Relaxed structures: I4/mcm Hf2Ge(211) on Fm-3m RbF(100)

3 cells of Hf2Ge(211) on 8 of RbF(100), with [11-3] along [01-3]; the film is strained by −1.2% and −4.9% in the plane and +1.9% along its normal. The learned potential PET-MAD placed the film on the substrate, for up to three pairs of terminations. DFT then relaxed up to 6 Å on each side of the interface, with the rest of the substrate held and the rest of the film rigid, and the same atoms of each slab alone.

The interface (56 F, 30 Ge, 60 Hf and 56 Rb atoms), relaxed in r2SCAN+rVV10:
202
Lattice="3.9514 7.9028 0 -11.8542 7.9028 0 0 0 46.08" pbc="T T F"
Rb 0 0.001 7.046
Rb -3.951 3.952 7.046
Rb 0 3.952 7.046
Rb -7.903 7.904 7.046
Rb -3.951 7.904 7.046
Rb 0 7.904 7.046
Rb -7.903 11.855 7.046
Rb -3.951 11.855 7.046
F -1.976 1.975 7.099
F -5.927 5.926 7.099
F -1.976 5.926 7.099
F 1.975 5.926 7.099
F -9.879 9.878 7.099
F -5.927 9.878 7.099
F -1.976 9.878 7.099
F -5.927 13.829 7.099
F 0.001 0.005 9.821
F -3.951 3.956 9.821
F 0.001 3.956 9.821
F -7.902 7.907 9.821
F -3.951 7.907 9.821
F 0.001 7.907 9.821
F -7.902 11.859 9.821
F -3.951 11.859 9.821
Rb -1.966 1.984 9.851
Rb -5.917 5.936 9.851
Rb -1.966 5.936 9.851
Rb 1.985 5.936 9.851
Rb -9.869 9.887 9.851
Rb -5.917 9.887 9.851
Rb -1.966 9.887 9.851
Rb -5.917 13.839 9.851
Rb 0 0 12.646
F -1.976 1.976 12.646
Rb -3.951 3.951 12.646
Rb 0 3.951 12.646
F -5.927 5.927 12.646
F -1.976 5.927 12.646
F 1.976 5.927 12.646
Rb -7.903 7.903 12.646
Rb -3.951 7.903 12.646
Rb 0 7.903 12.646
F -9.879 9.879 12.646
F -5.927 9.879 12.646
F -1.976 9.879 12.646
Rb -7.903 11.854 12.646
Rb -3.951 11.854 12.646
F -5.927 13.83 12.646
F 0 0 15.44
Rb -1.976 1.976 15.44
F -3.951 3.951 15.44
F 0 3.951 15.44
Rb -5.927 5.927 15.44
Rb -1.976 5.927 15.44
Rb 1.976 5.927 15.44
F -7.903 7.903 15.44
F -3.951 7.903 15.44
F 0 7.903 15.44
Rb -9.879 9.879 15.44
Rb -5.927 9.879 15.44
Rb -1.976 9.879 15.44
F -7.903 11.854 15.44
F -3.951 11.854 15.44
Rb -5.927 13.83 15.44
Rb 0 0 18.234
F -1.976 1.976 18.234
Rb -3.951 3.951 18.234
Rb 0 3.951 18.234
F -5.927 5.927 18.234
F -1.976 5.927 18.234
F 1.976 5.927 18.234
Rb -7.903 7.903 18.234
Rb -3.951 7.903 18.234
Rb 0 7.903 18.234
F -9.879 9.879 18.234
F -5.927 9.879 18.234
F -1.976 9.879 18.234
Rb -7.903 11.854 18.234
Rb -3.951 11.854 18.234
F -5.927 13.83 18.234
Rb -5.939 9.927 20.93
Rb -1.972 1.932 21.018
Rb -5.936 5.901 21.011
Rb 1.974 5.944 21.017
Rb -2.01 5.96 21.003
Rb -9.884 9.902 20.956
Rb -1.976 9.87 20.997
F -3.927 11.911 21.038
Rb -5.903 13.799 21.016
F -3.929 4.001 21.099
F -0.042 4.044 21.125
F -7.899 7.846 21.119
F -4.008 7.844 21.092
F -0.008 7.822 21.071
F -7.932 11.958 21.053
F -7.861 15.721 21.094
F -9.924 10.075 23.522
F -6.043 10.164 23.462
F -1.887 1.801 23.628
F -2.005 9.721 23.567
Rb -0.079 3.805 24.046
Rb -4.159 8.189 24.023
Rb -7.908 8.391 24.013
Rb -3.857 3.599 24.064
Rb -11.714 8.034 24.135
Rb -0.045 7.915 24.216
Rb -3.938 11.603 24.241
Rb -8.039 11.835 24.255
F 2.163 6.172 25.15
F -2.907 6.119 25.212
F -8.509 6.162 25.275
F -5.763 4.726 25.483
Ge -5.793 9.825 26.904
Ge 0.812 1.924 26.961
Ge -0.514 9.767 27.009
Hf 2.212 6.277 27.229
Hf -8.366 6.317 27.304
Hf -2.986 6.303 27.256
Hf -5.689 4.426 27.483
Hf -1.739 1.437 27.847
Hf -0.41 4.293 27.818
Hf -6.991 12.197 27.814
Hf -3.026 9.349 27.868
Hf -8.299 9.356 27.889
Hf -10.921 7.417 28.213
Hf -5.6 7.439 28.218
Hf -0.33 7.398 28.245
Ge -3.102 3.738 28.257
Ge -9.643 11.642 28.275
Ge -4.348 11.651 28.27
Ge -7.03 5.573 29.684
Ge -1.804 5.592 29.722
Ge -8.385 13.495 29.719
Hf 0.772 1.992 29.921
Hf -5.798 9.899 29.911
Hf -0.539 9.887 29.931
Hf -8.363 7.881 30.312
Hf -3.102 7.887 30.307
Hf 2.17 7.889 30.311
Hf -4.399 5.089 30.416
Hf 0.863 5.084 30.428
Hf -5.702 12.997 30.416
Hf -1.716 3.086 30.747
Hf -8.288 10.986 30.751
Hf -3.025 10.987 30.762
Ge -11.005 7.384 31.027
Ge -5.737 7.384 31.02
Ge -0.47 7.382 31.038
Ge -9.728 9.203 32.321
Ge -4.459 9.203 32.321
Ge 0.809 9.203 32.321
Hf -7.171 5.601 32.554
Hf -1.902 5.601 32.554
Hf -8.488 13.504 32.554
Hf -4.464 3.604 32.891
Hf 0.804 3.604 32.891
Hf -5.781 11.507 32.891
Hf -0.504 0.797 33.058
Hf -7.09 8.7 33.058
Hf -1.821 8.7 33.058
Hf -9.651 6.703 33.396
Hf -4.382 6.703 33.396
Hf 0.886 6.703 33.396
Ge -1.827 3.102 33.628
Ge -8.412 11.005 33.628
Ge -3.144 11.005 33.628
Ge -5.818 4.916 34.918
Ge -0.549 4.916 34.918
Ge -7.135 12.818 34.918
Hf -9.834 9.224 35.194
Hf -4.566 9.224 35.194
Hf 0.703 9.224 35.194
Hf -7.153 7.222 35.53
Hf -1.885 7.222 35.53
Hf 3.384 7.222 35.53
Hf -3.185 4.409 35.664
Hf 2.084 4.409 35.664
Hf -4.502 12.312 35.664
Hf -0.469 2.394 36.014
Hf -7.054 10.296 36.014
Hf -1.786 10.296 36.014
Ge -9.78 6.722 36.212
Ge -4.511 6.722 36.212
Ge 0.757 6.722 36.212
Hf -5.927 4.866 37.747
Hf -0.658 4.866 37.747
Ge -8.476 8.555 37.676
Ge -3.208 8.555 37.676
Ge 2.061 8.555 37.676
Hf -7.244 12.768 37.747
Hf -3.237 2.929 38.102
Hf -9.823 10.832 38.102
Hf -4.555 10.832 38.102
Hf -11.151 7.967 38.238
Hf -5.883 7.967 38.238
Hf -0.614 7.967 38.238
Hf -8.479 5.966 38.513
Hf -3.21 5.966 38.513
Hf 2.058 5.966 38.513
Ge -0.507 2.465 39.037
Ge -7.093 10.368 39.037
Ge -1.824 10.368 39.037

The strained slab of I4/mcm Hf2Ge(211) alone (30 Ge and 60 Hf atoms), relaxed in r2SCAN+rVV10:
90
Lattice="3.9514 7.9028 0 -11.8542 7.9028 0 0 0 25.6" pbc="T T F"
Ge 0.752 1.878 6.736
Ge -5.834 9.78 6.735
Ge -0.565 9.78 6.735
Hf -8.341 6.358 7.275
Hf -3.073 6.358 7.275
Hf 2.196 6.358 7.275
Hf -5.691 4.317 7.519
Hf -0.422 4.317 7.519
Hf -7.008 12.22 7.519
Hf -1.771 1.469 7.663
Hf -8.358 9.372 7.662
Hf -3.089 9.372 7.663
Hf -10.915 7.411 8.039
Hf -5.646 7.41 8.039
Hf -0.377 7.41 8.039
Ge -3.084 3.742 8.101
Ge -9.67 11.645 8.102
Ge -4.401 11.645 8.101
Ge -7.055 5.567 9.556
Ge -1.786 5.567 9.556
Ge -8.372 13.47 9.556
Hf 0.759 2 9.747
Hf -5.826 9.903 9.747
Hf -0.558 9.903 9.747
Hf -8.389 7.875 10.125
Hf -3.12 7.875 10.125
Hf 2.148 7.875 10.125
Hf -4.406 5.091 10.235
Hf 0.863 5.091 10.235
Hf -5.723 12.994 10.235
Hf -1.726 3.071 10.577
Hf -8.312 10.974 10.577
Hf -3.043 10.974 10.577
Ge -11.025 7.383 10.855
Ge -5.757 7.383 10.855
Ge -0.488 7.383 10.855
Ge -9.745 9.198 12.146
Ge -4.477 9.198 12.146
Ge 0.792 9.198 12.146
Hf -7.189 5.596 12.38
Hf -1.92 5.596 12.38
Hf -8.506 13.499 12.38
Hf -4.482 3.599 12.716
Hf 0.787 3.599 12.716
Hf -5.799 11.502 12.716
Hf -0.522 0.792 12.884
Hf -7.108 8.695 12.884
Hf -1.839 8.695 12.884
Hf -9.669 6.698 13.221
Hf -4.4 6.698 13.221
Hf 0.869 6.698 13.221
Ge -1.844 3.097 13.453
Ge -8.43 11 13.453
Ge -3.161 11 13.453
Ge -5.835 4.911 14.744
Ge -0.567 4.911 14.744
Ge -7.153 12.813 14.744
Hf -9.852 9.219 15.019
Hf -4.583 9.219 15.019
Hf 0.685 9.219 15.019
Hf -7.171 7.218 15.356
Hf -1.903 7.218 15.356
Hf 3.366 7.218 15.356
Hf -3.202 4.404 15.489
Hf 2.066 4.404 15.489
Hf -4.519 12.307 15.489
Hf -0.486 2.389 15.839
Hf -7.072 10.291 15.839
Hf -1.803 10.291 15.839
Ge -9.798 6.717 16.038
Ge -4.529 6.717 16.038
Ge 0.74 6.717 16.038
Ge -8.494 8.55 17.501
Ge -3.225 8.55 17.501
Ge 2.043 8.55 17.501
Hf -5.945 4.861 17.572
Hf -0.676 4.861 17.572
Hf -7.262 12.764 17.572
Hf -3.255 2.924 17.927
Hf -9.841 10.827 17.927
Hf -4.572 10.827 17.927
Hf -11.169 7.962 18.063
Hf -5.901 7.962 18.063
Hf -0.632 7.962 18.063
Hf -8.496 5.961 18.338
Hf -3.228 5.961 18.338
Hf 2.041 5.961 18.338
Ge -0.525 2.46 18.862
Ge -7.111 10.363 18.862
Ge -1.842 10.363 18.862
